Relaxed structures: Si/Si0.1875Ge0.8125 on Si0.5Ge0.5(001)

Each layer is strained to the substrate's lattice, and an alloy is one quasirandom cell.

A superlattice of the two layers (Ge39Si57), relaxed in r2SCAN:
96
Lattice="7.8362 0 0 0 7.8362 0 0 0 33.0003" pbc="T T T"
Si 0 0.001 0.693
Si 3.919 0.001 0.691
Si 3.924 3.919 0.68
Si 7.831 3.919 0.682
Si 5.876 0.006 2.019
Si 1.961 3.924 2.007
Si 5.876 3.913 2.017
Si 1.961 7.831 2.018
Si 1.96 1.962 3.344
Si 5.877 5.877 3.348
Si 5.877 1.96 3.358
Si 1.959 5.875 3.354
Si 0.003 1.96 4.687
Si 3.916 1.96 4.687
Si 3.919 5.876 4.687
Si 7.835 5.876 4.686
Si 0.001 0 6.022
Si 3.918 0 6.022
Si 0 3.918 6.023
Si 3.918 3.918 6.023
Si 1.959 0 7.359
Si 5.878 0 7.358
Si 1.959 3.918 7.359
Si 5.878 3.918 7.359
Si 1.959 1.959 8.694
Si 5.878 1.959 8.695
Si 1.959 5.877 8.694
Si 5.878 5.877 8.695
Si 0.001 1.96 10.032
Si 3.918 1.96 10.031
Si 0.001 5.876 10.032
Si 3.917 5.876 10.031
Si 0 0 11.367
Si 3.918 0 11.365
Si 0.002 3.918 11.371
Si 3.916 3.918 11.369
Si 1.96 0.001 12.701
Si 1.96 3.916 12.713
Si 5.876 3.919 12.702
Si 5.876 7.834 12.701
Si 5.875 1.958 14.032
Si 1.961 5.883 14.041
Si 5.875 5.877 14.041
Si 1.961 1.952 14.05
Si 3.928 1.952 15.374
Si 7.826 1.952 15.366
Si 0.002 5.882 15.366
Si 3.916 5.882 15.374
Ge 3.918 3.917 16.743
Ge 7.835 3.917 16.73
Ge 3.943 7.835 16.772
Ge 7.811 7.835 16.759
Ge 1.952 0.026 18.188
Ge 1.951 3.89 18.177
Ge 5.884 3.945 18.175
Si 5.884 7.811 18.177
Ge 5.887 1.933 19.554
Si 1.947 1.964 19.586
Ge 1.947 5.871 19.586
Si 5.888 5.902 19.555
Ge 0.017 1.961 21.005
Ge 3.898 1.962 20.955
Ge 3.952 5.876 20.955
Ge 7.8 5.876 21.005
Ge 3.918 0.001 22.38
Si 7.834 0.001 22.381
Ge 3.949 3.919 22.4
Si 7.807 3.918 22.4
Ge 5.905 0.005 23.78
Ge 1.931 3.922 23.784
Si 5.904 3.914 23.781
Ge 1.93 7.832 23.781
Ge 1.95 1.954 25.222
Ge 5.887 1.987 25.188
Ge 1.95 5.882 25.221
Ge 5.887 5.85 25.189
Ge 3.933 1.957 26.632
Ge 7.821 1.958 26.65
Ge 3.925 5.877 26.632
Ge 7.83 5.877 26.65
Ge -0.001 3.918 28.073
Ge 3.919 3.918 28.064
Ge 3.952 7.835 28.08
Ge 7.803 7.835 28.089
Ge 1.96 0.027 29.492
Ge 1.96 3.89 29.502
Ge 5.876 3.946 29.503
Si 5.877 7.811 29.502
Ge 5.876 1.932 30.879
Si 1.961 1.956 30.9
Ge 1.96 5.88 30.9
Si 5.876 5.903 30.882
Ge 0.023 1.955 32.304
Ge 3.896 1.955 32.302
Ge 3.949 5.884 32.303
Ge 7.805 5.883 32.304
